Relaxed surfaces of SeS2Cu3 (Imm2)

Miller indices refer to the conventional cell with roughly a = 3.7 Å, b = 11.2 Å, c = 5.3 Å. A slab's termination, or an adsorbate's site, needn't be the most stable one. Unless it was free, the lattice is the bulk crystal's, which may come from another functional.

A (011) slab (18 Cu, 12 S and 6 Se atoms), relaxed in r2SCAN with the first 16 atoms held:
36
Lattice="6.4362 0 0 -2.139 7.1058 0 0 0 28.4002" pbc="T T F"
Se 2.144 0.645 11.419
Se 1.074 4.198 11.419
Cu 4.38 1.319 11.823
Cu 3.311 4.872 11.823
S 4.302 3.232 12.973
S 3.232 6.785 12.973
Cu 1.019 0.307 13.478
Cu -0.051 3.86 13.478
S 1.043 2.251 14.577
S -0.026 5.804 14.577
Cu 3.159 2.888 14.853
Cu 2.089 6.441 14.853
Se 4.289 1.291 16.172
Se 3.219 4.844 16.172
Cu 0.089 1.964 16.577
Cu -0.98 5.517 16.577
S 2.163 2.807 8.033
S 1.181 5.954 8.048
Cu 3.156 0.951 8.42
Cu 4.008 3.133 9.135
Cu 2.903 6.689 9.146
S 4.349 5.19 9.824
S 5.467 1.633 9.854
Cu 1.182 2.295 9.971
Cu 0.066 5.824 9.983
S 1.15 0.343 17.653
S 0.019 3.887 17.685
Cu 3.243 0.924 18.279
Cu 2.114 4.56 18.287
S 2.485 6.558 19.244
S 2.742 2.771 19.552
Cu -1.779 7.037 19.72
Cu -0.488 3.946 19.834
Cu 0.661 6.231 20.286
Se 0.913 2.182 20.65
Se -1.161 5.49 21.4

A (011) slab (9 Cu, 6 S and 3 Se atoms), relaxed in r2SCAN with the first 8 atoms held:
18
Lattice="3.7104 0 0 1.8552 6.163 0 0 0 27.9954" pbc="T T F"
Se 3.71 2.239 11.419
Cu 3.71 4.575 11.823
S 1.855 5.051 12.973
Cu 3.71 1.064 13.478
S 1.855 1.648 14.577
Cu 1.855 3.857 14.853
Se 3.71 4.479 16.172
Cu 1.855 0.652 16.577
S 1.855 2.774 7.89
Cu 3.71 3.147 8.948
Cu 1.855 4.75 9.037
S 3.71 5.648 9.802
Cu 1.855 1.722 10.002
S 3.71 1.142 17.674
Cu 3.71 3.395 18.276
S 1.855 3.912 19.522
Cu 3.71 1.244 19.865
Se 1.855 2.182 20.955

A (110) slab (24 Cu, 16 S and 8 Se atoms), relaxed in r2SCAN:
48
Lattice="5.2549 0 0 0 11.7509 0 0 0 28.2223" pbc="T T F"
Se 0.524 11.107 7.233
S 2.197 9.791 7.974
S 0.103 3.427 8.116
Cu 0.88 1.452 8.203
Cu 3.893 11.055 8.76
S 0.015 7.179 9.197
Cu 0.713 5.121 9.3
S 2.707 1.128 9.406
Cu 4.084 2.834 9.845
Cu 1.455 8.819 9.87
Cu 4.009 8.769 10.062
Se 2.648 4.638 10.498
Se 0.014 10.677 10.706
Cu 4.07 6.447 11.062
Cu 1.49 0.782 11.229
S 5.212 2.335 11.75
S 2.583 8.13 11.725
Cu 1.213 4.103 12.304
Cu 3.744 9.97 12.39
S 5.228 5.858 12.902
S 2.607 0.015 12.996
Cu 3.95 1.719 13.477
Cu 1.323 7.504 13.54
Se 2.632 3.567 14.104
Se 0.004 9.373 14.118
Cu 3.951 5.436 14.682
Cu 1.322 11.221 14.746
S 5.235 1.174 15.226
S 2.6 7.082 15.32
Cu 1.117 2.97 15.832
Cu 3.84 8.837 15.918
S 5.21 4.81 16.497
S 2.584 10.605 16.472
Cu 4.117 0.407 16.993
Cu 1.442 6.493 17.161
Se 2.642 2.263 17.517
Se 0.021 8.302 17.724
Cu 1.381 4.172 18.161
Cu 4.082 4.122 18.352
Cu 1.457 10.106 18.378
S 0.079 0.061 18.816
Cu 3.341 7.819 18.922
S 2.643 5.761 19.025
Cu 1.265 1.885 19.463
Cu 3.507 11.488 20.019
S 2.731 9.513 20.106
S 4.825 3.149 20.248
Se 3.151 1.833 20.989

A (021) slab (36 Cu, 24 S and 12 Se atoms), relaxed in r2SCAN with the first 28 atoms held:
72
Lattice="7.4208 0 0 0 15.3222 0 0 0 25.3136" pbc="T T F"
S 1.855 0.416 10.596
S 5.566 0.416 10.596
Cu 0 5.948 10.894
Cu 3.71 5.948 10.894
Se 0 3.602 11.234
Se 3.71 3.602 11.234
Cu 1.855 8.983 11.644
Cu 5.566 8.983 11.644
S 1.855 6.757 11.84
S 5.566 6.757 11.84
Cu 0 12.065 12.084
Cu 3.71 12.065 12.084
S 0 9.879 12.508
S 3.71 9.879 12.508
Cu 1.855 0.089 12.806
Cu 5.566 0.089 12.806
Se 1.855 13.065 13.146
Se 5.566 13.065 13.146
Cu 0 3.124 13.556
Cu 3.71 3.124 13.556
S 0 0.898 13.751
S 3.71 0.898 13.751
Cu 1.855 6.206 13.996
Cu 5.566 6.206 13.996
S 1.855 4.02 14.42
S 5.566 4.02 14.42
Cu 0 9.552 14.718
Cu 3.71 9.552 14.718
Se 4.394 15.111 7.256
Se 6.75 15.112 7.256
S 1.862 3.04 7.806
S 5.576 3.136 7.877
Cu 0.005 1.878 8.081
Cu 3.723 1.884 8.075
Cu 1.858 5.131 8.409
Cu 5.568 5.221 8.42
S 0.02 6.285 8.599
S 3.696 6.284 8.6
Se 1.855 9.491 9.108
Se 5.573 9.523 9.126
Cu 0.021 14.989 9.561
Cu 3.691 14.991 9.559
Cu 3.721 8.23 9.666
Cu 7.418 8.223 9.683
Cu 5.564 11.735 9.704
Cu 1.856 11.643 9.83
S 0.016 12.775 9.943
S 3.693 12.777 9.943
Cu 1.855 2.607 10.058
Cu 5.565 2.603 10.077
Se 0.012 7.182 15.126
Se 3.722 7.182 15.127
Cu 1.808 12.676 15.514
Cu 5.519 12.675 15.507
S 1.849 10.446 15.618
S 5.558 10.448 15.611
Cu 3.678 0.415 15.951
Cu 7.384 0.415 15.95
S 3.666 13.567 16.234
S 7.374 13.566 16.234
Cu 5.53 3.674 16.65
Cu 1.821 3.68 16.651
Cu 1.214 8.693 16.739
Cu 4.933 8.688 16.729
Se 1.82 1.364 17.003
Se 5.532 1.359 17.02
S 3.676 4.46 17.526
S 7.383 4.456 17.529
Cu 3.669 6.633 17.58
Cu 7.384 6.629 17.574
S 1.804 7.504 18.43
S 5.517 7.502 18.423

A (001) slab (30 Cu, 20 S and 10 Se atoms), relaxed in r2SCAN with the first 18 atoms held:
60
Lattice="7.4208 0 0 0 11.1497 0 0 0 27.0841" pbc="T T F"
Cu 0 5.575 12.132
Cu 3.71 5.575 12.132
Cu 0 1.941 12.325
Cu 3.71 1.941 12.325
Cu 0 9.209 12.325
Cu 3.71 9.209 12.325
S 1.855 1.881 13.568
S 5.566 1.881 13.568
Se 1.855 5.575 13.59
Se 5.566 5.575 13.59
S 1.855 9.269 13.568
S 5.566 9.269 13.568
Cu 1.855 0 14.759
Cu 5.566 0 14.759
Cu 1.855 3.634 14.952
Cu 5.566 3.634 14.952
Cu 1.855 7.515 14.952
Cu 5.566 7.515 14.952
S 1.869 1.932 8.07
S 5.549 1.93 8.072
Se 2.539 5.577 8.109
Se 4.887 5.578 8.109
S 1.869 9.226 8.071
S 5.549 9.227 8.073
Cu 7.42 2.006 9.229
Cu -0.001 9.154 9.233
Cu 1.856 0.003 9.279
Cu 5.559 0.003 9.283
Cu 3.709 1.925 9.306
Cu 3.709 9.23 9.303
Cu 1.885 3.76 9.532
Cu 5.54 3.76 9.532
Cu 1.883 7.395 9.533
Cu 5.541 7.395 9.534
S 0.002 3.739 10.832
S 0.002 7.414 10.829
Se 3.707 0.003 10.924
Se 7.42 0.005 10.894
S 3.713 3.696 10.937
S 3.712 7.456 10.936
S 0 7.457 16.091
S 3.71 7.461 16.091
S 0 3.741 16.278
S 3.71 3.732 16.284
Se 0 11.099 16.329
Se 3.71 11.1 16.333
Cu 3.711 5.644 17.416
Cu 7.42 5.645 17.433
Cu 3.712 9.078 17.696
Cu 7.419 9.077 17.696
Cu -0.001 2.085 17.784
Cu 3.71 2.079 17.794
Cu 1.854 10.857 17.968
Cu 5.566 10.862 17.964
Se 1.859 6.261 18.821
Se 5.561 6.259 18.824
S 1.852 1.665 18.928
S 5.568 1.666 18.929
S 1.856 8.535 18.917
S 5.565 8.535 18.918

A (031) slab (15 Cu, 10 S and 5 Se atoms), relaxed in r2SCAN with the first 6 atoms held:
30
Lattice="3.7104 0 0 1.8552 9.6545 0 0 0 27.1252" pbc="T T F"
Cu 1.855 3.096 13.139
Cu 3.71 6.52 13.183
Cu 1.855 9.643 13.317
S 1.855 7.5 13.95
S 1.855 1.038 13.987
Se 3.71 4.287 13.981
Se 1.854 5.362 7.592
S 3.709 8.596 7.735
S 3.71 2.168 7.751
Cu 1.855 1.086 8.057
Cu 1.854 7.57 8.294
Cu 3.71 4.266 8.458
Cu 3.709 8.453 10.031
Cu 3.71 2.215 10.053
Cu 1.855 5.364 10.08
S 1.855 3.218 10.926
Se 3.71 0 10.962
S 3.71 6.383 10.952
Cu 1.856 1.169 16.213
Cu 1.856 7.387 16.163
Cu 3.712 4.283 16.336
S 3.711 2.15 16.975
S 1.856 5.328 17.008
Se 3.711 8.584 16.998
Cu 3.714 2.081 19.238
Cu 1.858 5.448 19.267
Cu 3.713 8.579 19.389
S 3.713 6.442 19.883
S 1.858 9.641 19.891
Se 1.858 3.241 20.079

A (121) slab (30 Cu, 20 S and 10 Se atoms), relaxed in r2SCAN with the first 24 atoms held:
60
Lattice="8.3041 0 0 0.0053 9.8311 0 0 0 27.4543" pbc="T T F"
Cu 6.612 4.13 11.272
Cu 2.463 9.045 11.272
Se 3.329 1.406 11.508
Se 7.484 6.322 11.508
Cu 1.624 2.926 12.101
Cu 5.779 7.842 12.101
S 6.66 0.032 12.396
S 2.51 4.948 12.396
Cu 5.063 1.414 13.126
Cu 0.914 6.329 13.126
S 5.802 3.517 13.262
S 1.653 8.433 13.262
Cu 4.125 4.831 13.935
Cu 8.28 9.747 13.935
Se 0.843 2.108 14.171
Se 4.997 7.023 14.171
Cu 7.442 3.628 14.764
Cu 3.292 8.544 14.764
S 4.173 0.733 15.059
S 0.024 5.649 15.059
Cu 2.576 2.115 15.788
Cu 6.731 7.031 15.788
S 3.315 4.219 15.925
S 7.47 9.134 15.925
S 7.135 2.773 7.494
S 2.575 2.194 7.727
S 6.92 6.748 7.662
Cu 6.362 4.734 8.209
Se 6.161 1.085 8.519
Cu 0.799 3.23 8.57
Se 1.778 5.398 8.662
Cu 2.029 0.699 9.156
Cu 4.111 2.104 9.315
Cu 0.12 6.874 9.294
Cu 5.855 7.014 9.53
S 4.935 4.121 9.787
S 0.743 8.96 9.84
Cu 3.343 5.556 10.393
Cu 7.559 0.692 10.454
S 4.097 7.659 10.612
S 8.284 2.82 10.668
Cu 5.719 0.533 16.712
Cu 1.516 5.549 16.737
Se 6.663 2.727 16.752
Se 2.359 7.774 16.823
Cu 4.903 4.118 17.57
S 5.81 6.2 17.709
Cu 0.594 9.127 17.677
S 1.687 1.341 17.776
Cu 4.407 7.829 17.822
Cu 2.376 3.526 17.906
Cu 8.28 2.751 18.555
Cu 7.781 6.405 18.618
Cu 3.666 1.624 18.709
S 4.982 9.682 18.761
S 0.932 4.811 18.897
Cu 7.018 0.34 19.491
Se 4.865 3.277 19.839
Se 8.289 8.324 19.794
S 6.881 2.383 20.279

A (112) slab (15 Cu, 10 S and 5 Se atoms), relaxed in r2SCAN with the first 12 atoms held:
30
Lattice="6.4362 0 0 -2.152 8.0204 0 0 0 24.5524" pbc="T T F"
Cu 2.196 1.37 10.634
S -1.05 7.444 10.566
Cu 3.271 7.793 11.165
Se 2.141 5.725 11.281
S 5.349 4.026 11.961
Cu -0.096 6.028 12.006
S 2.171 2.285 12.672
Cu 3.265 4.232 12.739
Cu 0.056 2.635 13.271
Se 5.362 0.566 13.387
Cu 3.125 0.869 14.112
S -0.017 6.887 14.067
Se 0.355 0.869 7.417
S 1.111 6.528 7.736
Cu 4.725 0.031 8.15
Cu -1.002 6.778 8.42
S 4.432 4.783 8.516
Se 0.992 2.6 8.948
Cu 2.367 5.237 8.955
Cu 5.281 3.28 9.844
S 4.29 1.253 9.962
S 3.331 5.128 14.792
Cu 1.195 5.321 14.887
Cu 4.398 7.099 14.969
Cu 4.229 3.337 15.596
Se 0.094 3.437 15.621
Cu 4.96 0.82 16.045
Cu 0.939 1.386 16.361
S 3.055 1.724 16.395
S 4.235 7.652 17.135

A (010) slab (9 Cu, 6 S and 3 Se atoms), relaxed in r2SCAN with the first 6 atoms held:
18
Lattice="3.7104 0 0 0 5.2549 0 0 0 28.9838" pbc="T T F"
Cu 0 1.165 12.645
Se 1.855 2.624 12.645
S 0 5.229 14.526
Cu 1.855 3.986 14.585
Cu 0 1.358 16.279
S 1.855 2.601 16.339
Se 0 0.043 6.82
Cu 1.855 4.215 7.682
Cu 0 1.21 8.862
S 1.855 2.502 9.018
Cu 1.855 3.968 10.704
S 0 5.238 10.772
Se 0 0.028 18.236
Cu 1.855 3.807 18.199
S 1.855 2.578 20.065
Cu 0 1.304 20.289
Cu 1.855 4.236 21.471
S 0 5.192 22.018

A (101) slab (15 Cu, 10 S and 5 Se atoms), relaxed in r2SCAN with the first 6 atoms held:
30
Lattice="6.4328 0 0 -3.2164 5.5749 0 0 0 27.0623" pbc="T T F"
Se 0.009 0 13.145
S 3.207 1.881 13.132
S -0.009 3.694 13.132
Cu 4.18 0 13.819
Cu 1.122 1.941 13.93
Cu -2.095 3.634 13.93
Se 4.259 0 7.072
S 1.016 1.871 7.211
S 4.233 3.703 7.211
Cu 2.024 0 7.727
Cu -1.085 1.925 7.856
Cu 2.131 3.65 7.856
Se 2.123 0 10.111
S 5.323 1.875 10.122
S 2.107 3.7 10.122
Cu 6.299 0 10.802
Cu 3.235 1.94 10.905
Cu 0.019 3.635 10.905
Se 4.291 0 16.164
S 1.086 1.848 16.153
S -2.131 3.727 16.153
Cu -1.007 1.938 17.03
Cu 2.209 3.637 17.03
Cu 2.046 0 17.09
Cu 3.281 1.878 18.697
Cu 0.065 3.697 18.697
Cu 6.374 0 19.033
S -1.05 1.906 19.341
S 2.166 3.669 19.341
Se 2.189 0 19.535

A (141) slab (15 Cu, 10 S and 5 Se atoms), relaxed in r2SCAN with the first 12 atoms held:
30
Lattice="6.4328 0 0 1.0639 8.2357 0 0 0 24.178" pbc="T T F"
Cu 3.092 5.51 10.254
S 6.412 2.512 10.456
Cu 4.326 1.884 10.953
S 2.119 7.289 11.173
Se 3.213 3.775 11.849
Cu 6.466 6.742 11.758
Cu 0.952 3.279 12.306
S 4.271 0.281 12.508
Cu 3.25 7.888 13.005
S 6.412 5.058 13.225
Cu 4.326 4.511 13.81
Se 1.073 1.544 13.901
S 5.588 2.798 7.172
Se 6.337 0.723 7.459
Cu 3.619 3.143 8.129
S 2.2 4.72 8.38
Cu 6.577 4.03 8.791
Cu 5.849 7.932 8.844
S 3.179 1.205 9.127
Cu 1.054 0.701 9.653
Se 5.402 5.905 9.763
Cu 5.226 0.889 14.448
S 3.094 6.258 14.495
S 4.149 2.7 15.239
Cu 1.063 5.738 15.243
Cu 5.041 6.55 15.363
Cu 1.973 2.939 15.541
Cu 5.81 3.92 15.848
Se 6.722 7.747 16.285
S 1.137 4.305 16.996

A (132) slab (18 Cu, 12 S and 6 Se atoms), relaxed in r2SCAN with the first 12 atoms held:
36
Lattice="6.4362 0 0 0.0062 9.0929 0 0 0 23.6041" pbc="T T F"
Cu 5.429 5.388 10.785
S 3.21 0.013 10.86
Cu 3.131 2.245 10.88
Se 5.368 3.031 10.887
S 1.108 6.075 10.883
Cu 1.133 8.307 10.962
Cu 4.359 8.417 12.642
S 0.032 0.011 12.74
S 2.141 3.042 12.717
Cu 2.062 5.274 12.737
Se 4.299 6.06 12.744
Cu 0.057 2.243 12.82
S 5.554 2.923 6.83
Se 0.822 6.043 7.068
S 3.142 0.336 7.171
Cu 1.444 8.183 7.613
Cu 3.635 2.446 7.725
Cu 5.313 4.851 7.779
Cu 6.424 2.39 8.796
Cu 2.099 5.383 8.928
Cu 4.096 8.398 8.858
Se 6.36 0.044 9.074
S 2.085 3.117 9.107
S 4.207 6.178 9.1
S 5.282 3.102 14.498
S 1.016 6.127 14.518
Se 3.144 0.052 14.556
Cu 3.128 2.441 14.669
Cu 0.898 8.35 14.73
Cu 5.368 5.341 14.813
Cu 0.344 2.334 15.874
Cu 2.25 4.936 15.875
Cu 4.618 8.106 16.011
S 6.331 0.238 16.429
S 4.073 6.066 16.45
Se 2.37 2.849 16.85

A (051) slab (15 Cu, 10 S and 5 Se atoms), relaxed in r2SCAN with the first 12 atoms held:
30
Lattice="3.7104 0 0 1.8552 14.2711 0 0 0 24.1381" pbc="T T F"
S 3.71 7.726 10.196
Cu 3.71 3.25 10.34
Se 1.855 4.593 10.91
Cu 1.855 0.251 11.176
S 3.71 1.419 11.606
Cu 1.855 11.442 11.708
S 3.71 12.563 12.249
Cu 3.71 8.088 12.393
Se 1.855 9.43 12.963
Cu 1.855 5.089 13.228
S 3.71 6.256 13.659
Cu 3.71 2.008 13.761
S 1.854 6.26 7.334
Cu 3.709 5.221 7.528
S 3.704 3.105 8.035
Cu 1.849 2.085 8.532
Se 3.691 14.069 8.671
Cu 1.855 6.6 9.527
S 1.857 10.905 9.49
Cu 3.713 9.797 9.62
Cu 1.835 13.117 9.696
S 1.855 3.117 14.286
Cu 3.709 12.967 14.464
Se 3.709 0.007 14.995
Cu 1.855 9.924 15.276
S 3.711 11.063 15.553
Cu 3.712 6.771 15.893
Cu 1.866 4.229 16.159
S 1.857 7.929 16.161
Se 3.721 4.895 17.349
